Relaxed structures: Sn3Zn on amorphous ZrO2

The learned potential PET-MAD made the oxide and the electrode by melting and quenching. DFT then relaxed the atoms toward forces of 0.1 eV/Å.

A periodic stack of oxide and electrode (O84Sn38Zn12Zr42), relaxed in r2SCAN:
176
Lattice="10.5 0 0 0 10.5 0 0 0 27.3356" pbc="T T T"
Zr 3.416 2.793 0.101
O 6.754 5.85 0.057
Zr 1.103 6.172 0.242
O 8.316 8.516 0.332
Zr 6.697 1.325 0.936
Zr 10.003 2.644 0.869
O 0.349 8.061 1.004
O 4.959 8.303 1.029
O 5.253 3.12 1.129
O 0.486 4.463 1.094
O 0.375 0.735 1.161
O 3.582 0.799 1.155
O 7.986 3.095 1.343
Zr 6.764 4.738 1.781
O 4.837 5.853 1.778
O 2.607 2.964 2.041
O 2.65 9.107 2.046
O 7.136 10.214 1.984
O 2.136 6.364 2.071
Zr 7.28 8.319 2.116
Zr 2.001 0.555 2.455
O 7.74 6.235 2.71
Zr 3.924 7.48 2.668
O 10.425 2.813 2.944
O 5.942 1.536 2.969
Zr 0.82 7.936 3.045
Zr 1.336 4.409 3.125
Zr 4.411 2.884 3.265
O 8.953 8.411 3.292
O 0.059 6.037 3.472
O 6.008 4.258 3.641
O 0.683 9.947 3.587
O 5.625 8.096 3.687
O 8.693 1.022 3.992
O 3.028 1.318 4.025
O 3.204 4.463 4.101
O 2.535 7.641 4.25
Zr 8.86 6.536 4.502
Zr 6.722 0.987 4.771
Zr 9.61 2.715 4.897
O 8.65 4.579 4.943
Zr 9.63 9.952 4.982
O 0.913 3.8 5.087
O 5.069 2.412 5.231
O 10.434 7.97 5.318
O 7.654 9.594 5.475
Zr 6.482 4.288 5.613
O 7.074 6.556 5.61
Zr 5.954 8.282 5.715
O 5.216 10.307 5.651
O 7.585 2.497 5.814
Zr 3.51 0.882 5.938
O 10.237 1.098 6.06
Zr 2.83 4.34 6.126
Zr 2.23 7.922 6.209
O 2.208 9.93 6.2
O 4.755 4.806 6.414
O 4.196 7.812 6.455
O 2.771 2.492 6.938
O 1.954 5.972 6.95
Zn 10.47 1.012 8.045
Sn 7.349 4.86 8.872
Zn 9.373 9.536 8.995
Sn 2.243 2.052 9.169
Sn 1.603 5.809 9.2
Sn 1.483 8.998 9.168
Sn 6.83 8.957 9.183
Sn 4.186 10.199 9.192
Zn 8.218 1.206 9.252
Sn 9.951 3.482 9.264
Sn 4.931 6.668 9.334
Sn 9.31 6.882 9.43
Sn 5.806 2.263 9.495
Zn 3.778 4.2 9.641
Zn 5.908 4.661 11.163
Zn 3.124 7.874 11.156
Sn 0.217 9.702 11.885
Sn 4.418 10.441 12.115
Sn 8.67 1.315 12.204
Sn 10.281 3.883 12.304
Sn 7.126 9.163 12.282
Sn 1.946 1.727 12.435
Sn 9.352 7.051 12.452
Sn 3.441 4.372 12.621
Sn 5.93 2.357 12.799
Sn 5.268 6.894 12.939
Sn 1.67 6.619 13.271
Sn 7.567 4.892 13.464
Sn 2.413 9.461 14.05
Sn 10.188 0.633 14.884
Sn 3.303 2.769 15.243
Sn 0.366 3.728 15.42
Sn 6.698 8.334 15.51
Sn 4.544 0.131 16.112
Sn 1.206 6.788 16.314
Sn 7.452 3.712 16.359
Sn 7.649 0.604 16.635
Zn 1.103 9.524 16.559
Zn 9.238 8.459 16.842
Zn 9.254 5.86 16.911
Zn 1.301 1.636 17.127
Sn 4.66 4.547 17.125
Sn 4.029 7.51 17.163
Zn 1.901 4.441 17.8
Sn 7.034 6.877 17.952
Sn 9.83 3.343 18.278
Zn 3.457 2.424 18.421
Sn 2.968 10.246 18.521
Sn 9.932 0.126 18.615
Sn 6.091 1.779 18.973
O 6.553 3.415 20.352
O 4.693 5.808 20.691
O 5.584 0.633 20.811
O 8.468 5.662 20.928
O 3.515 2.528 21.017
O 1.111 7.576 21.043
O 1.918 5.146 21.235
Zr 6.63 6.674 21.154
O 8.229 1.596 21.276
O 7.087 8.561 21.255
Zr 10.472 5.876 21.378
Zr 0.896 9.612 21.436
Zr 4.952 3.888 21.497
O 10.331 3.725 21.597
O 1.558 1.018 21.67
Zr 8.24 3.517 21.689
Zr 3.153 6.897 21.731
O 3.078 9.105 21.7
Zr 3.783 0.497 21.819
Zr 7.235 -0.001 21.885
O 9.422 9.613 22.003
Zr 1.796 3.181 22.105
O 6.562 4.95 22.517
O 5.111 7.333 22.585
O 3.517 4.359 22.934
O 5.708 2.675 23.184
O 10.171 6.084 23.266
O 5.459 10.323 23.287
O 1 9.294 23.535
O 3.217 1.329 23.623
O 2.699 6.834 23.673
O 8.571 3.365 23.756
O 7.938 0.448 23.869
Zr 9.395 9.46 23.991
O 1.344 3.35 24.139
Zr 5.49 8.413 24.179
O 7.677 8.313 24.322
Zr 6.246 4.288 24.482
Zr 5.062 1.375 24.826
Zr 2.95 4.882 24.804
Zr 9.828 4.925 24.938
O 7.824 5.514 24.921
Zr 1.835 8.139 25.034
O 3.752 9.108 25.039
O 10.204 0.578 25.148
O 4.87 5.732 25.068
Zr 1.678 1.305 25.152
Zr 8.534 1.885 25.239
O 4.248 3.272 25.41
O 1.244 5.924 25.481
O 10.107 8.384 25.626
O 6.677 2.567 25.676
O 3.466 1.064 26.094
Zr 7.946 7.197 26.148
O 5.907 7.834 26.064
O 9.614 3.297 26.203
O 1.636 9.881 26.406
O 5.672 0.335 26.716
O 9.605 6.027 26.671
O 1.486 2.44 26.764
O 2.859 7.541 26.848
O 3.102 4.913 27.017
Zr 4.736 6.455 27.131
O 8.6 0.957 27.219
Zr 3.747 9.684 27.217
Zr 10.112 9.702 27.299

A periodic stack of oxide and electrode (O84Sn38Zn12Zr42), relaxed in r2SCAN:
176
Lattice="10.5 0 0 0 10.5 0 0 0 27.5694" pbc="T T T"
Zr 2.138 3.203 0.177
Zr 6.746 5.714 0.347
O 5.899 9.687 0.281
Zr 7.143 0.977 0.38
O 2.981 1.293 0.497
Zr 9.351 3.299 0.583
O 0.612 4.615 0.82
O 2.763 6.427 1.197
O 0.03 7.24 1.299
Zr 8.978 8.779 1.384
O 0.185 2.139 1.537
O 8.566 5.106 1.486
O 7.67 2.718 1.569
Zr 1.929 8.451 1.649
O 5.627 1.149 1.931
O 3.287 3.372 1.979
O 5.783 5.05 2.006
O 0.286 9.671 2.058
O 8.303 0.135 2.207
O 3.372 9.796 2.327
Zr 3.72 1.406 2.515
O 7.853 7.708 2.566
Zr 3.705 5.281 2.671
Zr 10.454 5.668 2.677
Zr 10.306 0.904 3.071
Zr 7.337 4.19 3.114
O 2.204 7.813 3.521
O 1.786 1.32 3.554
O 1.668 4.977 3.568
O 5.91 9.479 3.599
Zr 6.909 0.782 3.749
O 4.587 6.847 3.661
O 6.071 2.854 3.844
O 9.239 4.594 3.905
O 8.746 1.952 4.008
O 10.209 7.007 4.233
Zr 4.048 8.876 4.157
Zr 7.101 7.996 4.423
O 4.2 0.896 4.516
O 4.023 4.346 4.554
O 6.983 5.765 4.632
O 8.118 9.745 4.802
O 0.025 0.203 5.202
Zr 1.368 7.44 5.431
Zr 2.048 0.884 5.52
Zr 1.958 4.231 5.474
O 2.627 9.378 5.533
Zr 5.13 2.626 5.659
O 0.579 2.717 5.664
Zr 9.03 5.675 5.701
Zr 4.938 5.988 5.661
O 5.389 7.976 5.681
O 6.817 1.476 5.767
Zr 9.084 2.16 6.022
O 2.909 6.187 5.95
O 3.088 2.577 6.216
O 0.507 5.525 6.189
O 8.286 7.543 6.171
Zr 9.283 9.428 6.447
O 8.565 3.954 6.588
O 5.579 4.306 6.668
O 0.388 8.4 6.821
O 8.982 0.694 7.459
Zn 5.507 4.289 8.644
Sn 1.788 0.949 8.696
Sn 3.998 6.55 8.853
Sn 4.095 9.57 9.251
Sn 5.627 1.569 9.399
Sn 8.62 1.004 9.665
Zn 9.699 5.882 9.758
Sn 3.24 3.233 9.915
Sn 0.075 3.293 9.911
Sn 8.6 8.474 9.892
Sn 7.664 4.105 10.143
Sn 1.54 6.909 10.238
Sn 0.896 9.672 10.658
Sn 5.641 7.504 10.895
Zn 8.058 6.483 11.618
Zn 5.763 1.381 12.161
Sn 4.276 9.647 12.596
Zn 8.491 8.902 12.789
Sn 3.531 2.723 12.933
Sn 0.467 3.174 12.884
Sn 6.953 3.586 13.141
Sn 4.585 5.673 13.111
Sn 1.629 6.014 13.077
Sn 1.537 0.218 13.286
Sn 8.733 1.095 13.383
Sn 9.065 5.557 13.956
Zn 6.468 10.178 14.134
Sn 6.557 7.43 14.319
Zn 3.143 7.935 14.281
Sn 0.174 8.313 14.283
Sn 3.446 2.746 15.841
Sn 7.213 1.861 16.03
Sn 0.311 1.351 16.094
Zn 4.918 0.389 16.281
Sn 1.8 5.115 16.56
Sn 2.927 8.638 16.881
Sn 9.633 3.824 17.044
Sn 5.608 4.421 17.066
Sn 8.019 6.233 17.121
Sn 6.094 8.504 17.22
Zn 2.517 0.697 17.296
Sn 0.09 7.814 17.289
Sn 8.721 10.066 17.288
Sn 3.728 6.288 18.415
Zn 3.502 2.917 18.805
Zn 4.325 0.392 19.046
Zn 1.193 3.904 18.994
Sn 6.208 2.279 19.123
Sn 9.153 1.919 19.371
Sn 1.534 1.276 19.722
O 7.867 8.68 20.447
O 0.815 5.174 20.511
O 4.441 9.587 20.474
O 1.301 8.279 21.016
O 5.745 3.117 21.224
Zr 2.296 6.454 21.177
O 8.809 3.257 21.347
Zr 9.668 8.466 21.261
Zr 6.214 9.215 21.406
O 9.633 10.43 21.572
O 9.02 6.408 21.902
Zr 2.819 9.652 21.883
Zr 10.085 4.666 22.027
Zr 3.966 2.961 22.145
O 3.119 4.782 22.177
O 3.514 7.618 22.273
O 6.944 0.321 22.432
O 2.915 1.249 22.472
O 6.355 7.586 22.568
Zr 7.204 3.186 22.687
O 1.086 6.27 23.065
O 4.675 9.678 23.082
O 9.522 8.605 23.31
Zr 8.879 0.095 23.404
O 0.669 3.577 23.528
O 1.646 9.73 23.582
O 5.43 2.368 23.685
O 8.736 4.413 23.681
O 6.305 4.749 23.672
Zr 7.895 6.367 23.701
Zr 4.751 7.708 24
O 8.012 1.96 24.096
O 3.222 3.176 24.228
Zr 2.142 4.912 24.198
Zr 1.935 1.348 24.334
Zr 5.751 0.426 24.382
O 10.382 1.052 24.376
Zr 0.813 7.987 24.508
O 4.127 5.693 24.836
O 7.444 9.848 24.812
O 9.463 6.684 24.955
O 6.575 7.11 25.022
O 2.849 7.738 24.971
Zr 9.6 2.916 25.053
Zr 5.108 3.904 25.248
O 3.428 0.63 25.35
O 5.068 9.163 25.51
O 1.458 5.786 25.919
O 1.124 2.637 26.044
O 5.773 1.304 26.347
O 9.402 4.452 26.402
O 0.403 8.214 26.396
Zr 6.911 8.617 26.407
O 6.489 4.303 26.603
Zr 3.347 6.652 26.75
O 8.693 1.985 26.778
O 3.573 4.27 26.838
Zr 10.154 6.321 26.882
Zr 4.103 10.335 27.116
O 5.299 6.932 27.303
O 8.339 9.827 27.346
O 8.167 7.209 27.428
O 2.989 8.658 27.462

A periodic stack of oxide and electrode (O84Sn38Zn12Zr42), relaxed in r2SCAN:
176
Lattice="10.5 0 0 0 10.5 0 0 0 27.2705" pbc="T T T"
Zr 7.374 2.364 0.131
O 2.795 2.499 0.057
Zr 7.445 9.721 0.25
Zr 3.864 4.416 0.251
O 5.665 5.6 0.38
O 9.248 3.709 0.477
O 1.665 8.633 0.554
O 0.795 1.13 0.911
O 8.555 0.947 0.96
O 9.598 9.255 0.987
O 6.015 0.606 1.148
O 2.815 5.918 1.145
O 3.413 0.267 1.498
O 7.047 3.491 1.712
Zr 5.94 7.149 1.664
O 1.22 3.721 1.779
O 8.103 6.019 1.793
O 0.27 6.454 1.77
O 4.537 8.537 1.86
O 4.093 3.583 2.135
Zr 2.534 2.087 2.246
O 7.205 8.813 2.178
Zr 9.245 7.723 2.386
Zr 2.346 9.135 2.37
Zr 9.963 0.496 2.469
Zr 8.912 4.14 2.613
Zr 1.798 5.415 2.964
Zr 5.307 10.188 3.035
O 1.554 0.498 3.234
Zr 5.768 2.905 3.245
O 9.801 2.407 3.273
O 0.236 8.971 3.253
O 2.321 7.378 3.37
O 5.822 6.482 3.496
O 4.18 1.424 3.576
O 6.687 1.154 3.717
O 10.376 4.992 4.025
O 7.544 3.95 4.091
O 3.607 9.493 4.149
O 9.04 0.014 4.208
O 2.098 2.905 4.244
O 8.656 7.402 4.345
O 6.231 9.37 4.831
O 5.191 3.754 4.895
O 2.735 5.488 4.859
Zr 2.645 0.715 5.128
Zr 6.366 7.347 5.141
Zr 0.243 2.981 5.273
Zr 2.76 7.617 5.343
Zr 10.386 9.399 5.432
Zr 7.524 0.307 5.484
O 0.552 1.047 5.702
Zr 9.493 6.031 5.707
O 0.512 7.359 5.795
O 4.598 7.361 5.993
O 1.919 9.442 5.99
Zr 3.482 3.887 6.062
Zr 6.939 3.916 6.131
O 9.181 4.03 6.181
O 7.456 6.027 6.245
O 3.524 1.906 6.387
O 7.213 1.986 6.477
O 1.433 3.895 6.626
O 8.766 9.576 6.553
O 5.168 4.471 7.181
Sn 1.489 4.585 8.759
Sn 5.234 5.523 9.056
Sn 9.456 6.125 9.146
Sn 2.917 7.419 9.121
Sn 10.19 2.46 9.699
Sn 0.258 8.835 9.668
Sn 8.309 0.123 9.783
Sn 7.114 7.919 9.767
Sn 4.759 9.745 9.844
Sn 2.167 0.621 9.889
Sn 3.803 3.06 10.116
Sn 7.486 3.961 10.065
Zn 6.136 1.626 10.222
Zn 0.371 5.007 11.5
Sn 3.029 5.709 11.5
Zn 9.311 7.241 11.73
Sn 6.749 5.857 12.523
Sn 10.143 2.311 12.631
Sn 10.196 9.695 12.721
Sn 2.889 9.96 12.721
Sn 5.748 8.697 12.761
Sn 6.975 1.68 12.95
Zn 1.032 7.118 13.233
Zn 3.581 7.193 13.621
Sn 9.435 5.345 13.755
Sn 7.842 9.812 14.445
Sn 4.017 1.588 14.457
Sn 5.768 3.998 14.535
Sn 2.797 4.727 14.684
Zn 8.532 2.923 14.909
Sn 1.115 2.22 15.142
Sn 1.152 9.411 15.428
Sn 4.124 8.343 15.919
Sn 10.098 6.873 16.222
Sn 6.988 6.981 16.552
Zn 7.799 1.06 16.716
Zn 1.134 4.625 17.038
Zn 9.735 2.744 17.149
Zn 8.696 9.21 17.052
Sn 5.181 0.348 17.154
Sn 6.721 3.601 17.383
Sn 3.757 4.315 17.786
Sn 2.103 7.291 17.96
Zn 4.826 6.832 18.25
Sn 8.992 5.168 18.375
Sn 1.577 10.242 18.508
Zn 3.483 1.7 18.653
Sn 6.664 8.823 18.94
Sn 9.336 0.645 19.039
Sn 1.04 3.105 19.252
O 1.507 6.573 20.304
O 4.356 1.337 20.543
O 4.052 4.439 20.724
O 2.045 9.956 20.69
O 6.807 3.544 20.954
O 4.12 7.829 20.953
O 9.745 8.53 21.07
Zr 4.094 9.816 21.068
Zr 3.224 6.109 21.299
Zr 4.972 2.872 21.632
O 9.634 5.016 21.693
Zr 0.149 6.807 21.714
Zr 0.502 10.016 21.97
Zr 7.845 8.695 22.066
O 5.962 9.671 22.075
Zr 7.698 4.601 22.221
O 6.964 6.678 22.163
O 1.098 1.579 22.282
Zr 0.391 3.462 22.432
O 1.529 5.244 22.64
O 1.471 8.141 22.695
O 8.92 10.387 22.786
O 3.487 10.339 23.04
O 5.957 1.705 23.143
O 9.035 2.96 23.233
O 3.96 6.019 23.219
O 3.631 3.068 23.288
O 9.295 7.434 23.306
O 6.127 4.481 23.462
Zr 5.798 6.776 23.835
O 0.879 10.315 23.997
Zr 2.395 1.384 24.059
O 7.083 8.656 24.059
Zr 5.531 10.221 24.063
Zr 8.95 1.176 24.335
O 4.472 8.377 24.326
O 1.315 3.188 24.352
Zr 2.65 4.872 24.417
Zr 2.381 8.638 24.444
Zr 5.653 2.973 24.794
O 4.306 1.294 25.021
O 7.322 6.28 25.078
Zr 8.835 7.814 25.17
O 7.252 1.369 25.34
O 2.429 6.784 25.33
O 4.304 4.467 25.506
O 0.467 8.274 25.639
O 10.334 1.566 25.825
O 8.9 9.834 25.797
O 2.445 10.364 25.846
O 7.308 3.824 25.946
O 5.722 9.905 26.218
O 1.676 4.7 26.44
O 9.65 6.268 26.42
Zr 0.404 10.099 26.636
Zr 4.351 0.72 27.026
O 5.34 2.574 26.957
Zr 7.786 5.498 26.953
Zr 0.671 3.028 27.114
Zr 1.135 6.726 27.054
O 7.431 7.728 27.136

A periodic stack of oxide and electrode (O84Sn38Zn12Zr42), relaxed in r2SCAN:
176
Lattice="10.5 0 0 0 10.5 0 0 0 27.5176" pbc="T T T"
Zr 6.556 1.826 0.142
O 8.448 3.191 0.123
O 5.833 3.947 0.059
Zr 7.629 5.351 0.103
O 7.963 0.076 0.167
Zr 4.187 5.413 0.442
Zr 3.814 10.096 0.425
O 2.37 6.209 0.725
O 10.232 1.394 0.911
O 8.138 7.319 1.119
O 2.462 0.994 1.22
O 0.336 3.884 1.28
O 10.344 9.166 1.288
O 4.966 1.187 1.51
O 3.232 3.959 1.557
O 5.56 9.086 1.623
O 0.091 6.612 1.821
O 7.749 4.683 2.046
O 2.922 9.07 1.982
O 7.328 1.828 2.103
Zr 9.059 2.908 2.128
O 5.061 6.288 2.068
Zr 1.535 5.199 2.281
Zr 0.901 0.162 2.351
Zr 3.537 2.25 2.693
Zr 9.285 7.84 2.883
Zr 6.397 0.172 2.988
Zr 4.214 8.006 3.11
O 8.142 9.588 3.104
O 9.971 1.409 3.4
Zr 6.366 5.255 3.395
O 4.971 3.707 3.626
O 2.611 6.612 3.576
O 1.995 1.388 3.74
O 9.887 3.999 3.706
O 7.751 6.744 3.974
O 0.201 9.275 3.952
O 4.769 1.14 4.128
O 2.176 3.969 4.056
O 5.632 9.111 4.288
O 10.299 6.704 4.509
O 7.332 1.081 4.701
Zr 0.557 2.68 4.722
O 5.153 6.44 4.733
O 3.084 8.94 4.79
Zr 9.041 0.008 4.905
O 7.305 4.087 4.867
Zr 1.47 7.732 5.127
Zr 3.536 5.156 5.159
Zr 5.834 2.609 5.29
Zr 9.037 5.262 5.362
Zr 6.81 7.677 5.797
O 8.268 9.002 5.878
Zr 4.518 10.026 5.851
O 10.208 1.289 6.008
O 4.531 3.837 6.227
O 10.311 3.966 6.238
O 2.351 6.31 6.199
O 7.877 6.238 6.63
O 5.328 1.198 6.71
O 5.408 8.664 6.869
Zn 9.648 2.53 7.482
Sn 0.422 8.309 8.074
Sn 2.279 0.228 8.634
Sn 4.915 1.879 8.797
Sn 3.139 4.85 9.205
Sn 7.954 2.517 9.433
Zn 2.704 7.898 9.627
Zn 0.61 6.144 9.737
Sn 0.693 2.632 9.95
Sn 9.737 10.177 10.073
Sn 5.038 6.863 10.495
Sn 8.792 5.108 10.686
Zn 6.026 4.277 10.88
Sn 6.672 0.213 10.955
Sn 7.771 7.934 11.038
Sn 3.585 10.047 11.241
Sn 3.427 2.821 11.375
Zn 2.115 5.691 11.733
Sn 0.828 8.342 11.867
Sn 0.271 1.305 12.725
Sn 7.223 2.49 12.989
Sn 9.917 4.275 13.378
Sn 4.196 6.723 13.371
Zn 2.84 4.158 13.63
Sn 6.732 8.35 14.022
Sn 2.762 1.657 14.627
Sn 2.917 9.126 14.602
Sn 5.652 0.654 14.681
Sn 10.443 7.978 14.722
Sn 8.816 0.053 14.775
Sn 5.385 4.306 14.812
Sn 8.004 5.831 14.997
Sn 1.728 5.631 15.45
Sn 0.004 2.301 15.912
Zn 4.345 6.865 16.211
Zn 6.404 8.364 16.915
Sn 6.35 1.629 17.537
Sn 1.074 9.246 17.546
Zn 3.781 9.061 17.56
Sn 3.333 1.318 17.771
Sn 4.422 4.301 17.852
Sn 7.253 5.875 17.926
Sn 8.624 3.365 17.951
Sn 10.036 6.792 18.022
Sn 1.295 4.317 18.174
Zn 2.547 6.778 18.202
Sn 8.325 9.748 18.192
Sn 0.189 1.312 18.679
Zn 4.968 7.189 18.84
Zn 5.61 9.864 18.985
O 5.396 7.091 20.815
O 7.138 2.116 20.878
O 0.42 9.714 21.01
O 7.708 5.514 21.064
O 5.609 10.063 21.094
O 1.184 3.074 21.227
O 2.897 1.082 21.267
O 0.158 6.517 21.291
Zr 7.509 0.207 21.354
O 4.727 4.194 21.536
O 2.964 8.068 21.553
Zr 6.764 3.835 21.658
Zr 0.776 1.039 21.792
Zr 7.115 7.121 21.931
Zr 0.21 4.688 21.963
Zr 3.982 6.33 22.041
Zr 0.93 8.219 22.06
Zr 3.155 2.949 22.221
O 8.191 8.85 22.155
Zr 3.845 10.006 22.18
O 9.31 1.118 22.361
O 2.357 5.013 22.428
O 8.88 3.949 22.799
O 5.643 6.378 23.271
O 2.02 9.806 23.265
O 7.024 0.335 23.453
O 4.201 1.204 23.503
O 1.604 2.106 23.471
O 6.537 3.204 23.539
O 8.186 6.856 23.78
O 0.37 5.249 23.926
O 0.068 8.381 23.914
O 4.641 9.11 23.907
Zr 8.354 1.98 24.021
O 3.227 6.988 24
O 3.643 3.655 24.161
Zr 8.65 8.938 24.26
Zr 8.938 5.196 24.636
Zr 2.258 5.273 24.722
Zr 5.455 0.273 24.907
O 9.151 0.269 25.056
Zr 2.28 8.717 25.089
Zr 2.588 1.91 25.234
O 9.445 3.188 25.209
Zr 5.174 7.317 25.19
Zr 5.492 3.693 25.272
O 6.733 8.777 25.357
O 6.896 1.895 25.614
O 7.162 4.911 25.576
O 3.207 0.022 25.84
O 1.453 6.815 25.84
O 4.258 5.412 25.861
O 4.509 2.153 26.145
O 1.807 3.762 26.094
O 0.825 1.357 26.162
O 3.886 8.214 26.447
O 9.097 8.444 26.411
O 9.504 5.648 26.653
O 1.108 9.165 26.681
Zr 0.049 3.062 26.934
O 5.627 10.42 26.945
Zr 9.943 10.411 26.955
O 6.136 6.804 27.059
Zr 0.223 7.352 27.388
Zr 7.087 8.731 27.506

A periodic stack of oxide and electrode (O84Sn38Zn12Zr42), relaxed in r2SCAN:
176
Lattice="10.5 0 0 0 10.5 0 0 0 27.4049" pbc="T T T"
Zr 1.631 8.285 0.209
Zr 1.696 2.81 0.27
Zr 9.242 0.483 0.377
Zr 7.064 3.104 0.587
Zr 9.342 5.816 0.621
O 2.915 4.307 0.781
O 0.319 9.718 0.909
O 3.197 6.802 1.032
O 0.511 6.836 1.06
O 5.493 9.829 1.167
O 2.832 1.401 1.279
O 0.366 4.26 1.255
O 5.874 7.266 1.318
O 0.209 1.717 1.462
O 2.782 9.317 1.482
O 5.573 4.557 1.589
O 5.566 1.932 1.703
O 8.259 4.449 1.783
O 8.122 1.711 1.865
O 8.199 9.631 1.874
Zr 1.853 5.529 2.149
O 8.658 6.922 2.259
Zr 4.28 8.189 2.323
Zr 1.51 0.274 2.42
Zr 6.666 0.269 2.663
Zr 6.862 6.035 2.764
Zr 9.752 2.934 2.891
Zr 4.963 3.325 3.274
O 3.121 4.564 3.443
O 2.357 7.132 3.51
Zr 8.934 8.512 3.544
O 5.006 6.76 3.615
O 5.202 9.478 3.708
O 0.179 9.597 3.651
O 3.502 2.047 3.78
O 0.184 4.614 3.765
O 0.914 1.921 3.878
O 6.588 4.418 4.039
O 2.636 10.058 4.019
O 5.94 1.587 4.255
O 7.347 7.364 4.327
O 7.708 9.957 4.422
O 8.884 2.012 4.537
O 10.316 7.318 4.94
Zr 4.097 0.557 5.039
Zr 1.528 8.586 4.995
Zr 2.356 3.237 5.141
Zr 3.657 6.066 5.054
O 4.432 4.038 5.406
Zr 5.842 8.285 5.413
Zr 10.35 5.351 5.615
O 3.55 8.125 5.638
Zr 10.488 1.301 5.767
Zr 7.317 1.052 5.858
O 1.966 5.3 5.851
O 8.467 4.947 5.97
Zr 6.508 4.588 6.126
O 2.874 1.623 6.211
O 0.52 3.181 6.199
O 5.432 6.37 6.159
O 5.658 10.261 6.226
O 0.909 9.974 6.312
O 6.609 2.698 6.837
O 8.95 0.822 6.913
Sn 7.675 7.665 7.842
Sn 0.971 9.968 8.658
Sn 10.384 6.616 8.806
Zn 6.426 2.969 8.89
Sn 2.803 7.549 8.982
Sn 4.042 4.619 9.152
Zn 6.733 5.548 9.188
Sn 2.62 1.793 9.556
Sn 9.146 3.955 9.643
Sn 5.585 8.208 9.827
Sn 5.334 0.715 9.957
Zn 8.082 1.301 10.125
Sn 8.811 9.194 10.064
Sn 0.118 1.765 11.067
Zn 5.202 5.912 11.307
Zn 5.492 3.19 11.443
Zn 1.877 6.558 11.395
Zn 9.891 7.209 11.455
Sn 1.901 9.333 11.588
Sn 7.729 5.171 11.916
Zn 0.17 4.746 12.057
Sn 2.969 4.128 12.191
Sn 4.526 10.303 12.798
Sn 4.054 7.274 13.297
Sn 10.107 9.633 13.679
Sn 7.298 2.843 13.786
Zn 4.55 2.517 13.889
Sn 10.426 2.194 14.01
Sn 9.129 6.803 14.103
Sn 7.126 10.335 14.293
Sn 2.491 0.817 14.671
Sn 0.693 4.986 14.971
Sn 1.764 7.95 15.072
Sn 3.681 4.764 15.182
Sn 6.418 7.251 15.243
Sn 7.049 4.354 16.307
Zn 0.258 9.941 16.511
Zn 3.855 1.883 16.675
Sn 6.578 1.127 16.972
Sn 9.921 4.268 17.524
Sn 5.259 8.979 17.503
Sn 3.651 5.742 17.942
Sn 2.248 8.348 17.948
Sn 8.449 9.137 17.914
Sn 9.524 1.39 17.966
Sn 2.178 3.236 18.234
Zn 1.665 0.514 18.431
Sn 6.689 6.559 18.378
Sn 5.471 3.291 18.664
Sn 10.165 6.984 18.683
O 1.961 0.546 20.447
O 9.899 6.819 20.83
O 2.557 7.682 21.044
Zr 1.584 2.465 21.11
O 1.514 4.62 21.24
O 6.96 1.252 21.378
O 10.114 2.751 21.428
O 8.133 4.375 21.448
O 4.458 5.131 21.415
O 6.462 7.161 21.43
Zr 2.586 9.529 21.644
O 4.658 9.939 21.586
Zr 10.059 4.991 21.903
Zr 6.342 5.261 21.995
Zr 2.842 5.979 22.085
O 3.204 2.238 22.286
Zr 8.178 2.421 22.282
Zr 5.185 1.332 22.438
O 0.629 9.553 22.403
Zr 9.75 8.056 22.491
Zr 5.926 8.632 22.589
O 8.031 9.063 22.553
O 6.137 3.203 22.705
O 0.881 6.611 23.105
O 8.795 6.375 23.343
O 4.253 7.593 23.346
O 9.103 1.077 23.708
O 10.345 4.171 23.718
O 2.814 9.818 23.695
O 6.187 10.497 23.678
O 2.612 4.799 23.835
O 1.153 1.756 23.964
O 6.268 5.445 24.02
O 4.668 2.042 24.32
Zr 2.825 2.846 24.445
O 7.998 3.203 24.384
Zr 0.88 10.284 24.418
O 9.8 8.882 24.543
Zr 8.037 9.989 24.481
O 6.917 8.157 24.818
Zr 6.005 3.506 24.882
Zr 0.968 5.585 24.861
Zr 9.824 2.607 25.086
Zr 7.803 6.277 25.11
Zr 3.598 8.382 25.104
O 4.25 4.261 25.789
O 1.143 3.636 25.859
O 2.172 6.948 25.875
O 9.689 5.599 25.992
O 1.933 9.428 25.992
O 10.366 0.777 26.056
O 4.723 9.75 26.168
O 2.952 1.828 26.281
O 4.948 7.181 26.281
O 5.945 2.107 26.587
O 6.8 4.717 26.558
O 7.763 10.109 26.562
O 8.783 2.534 26.938
O 7.969 7.149 27.033
Zr 6.402 8.523 27.055
Zr 4.565 5.46 27.32
Zr 4.46 0.929 27.351
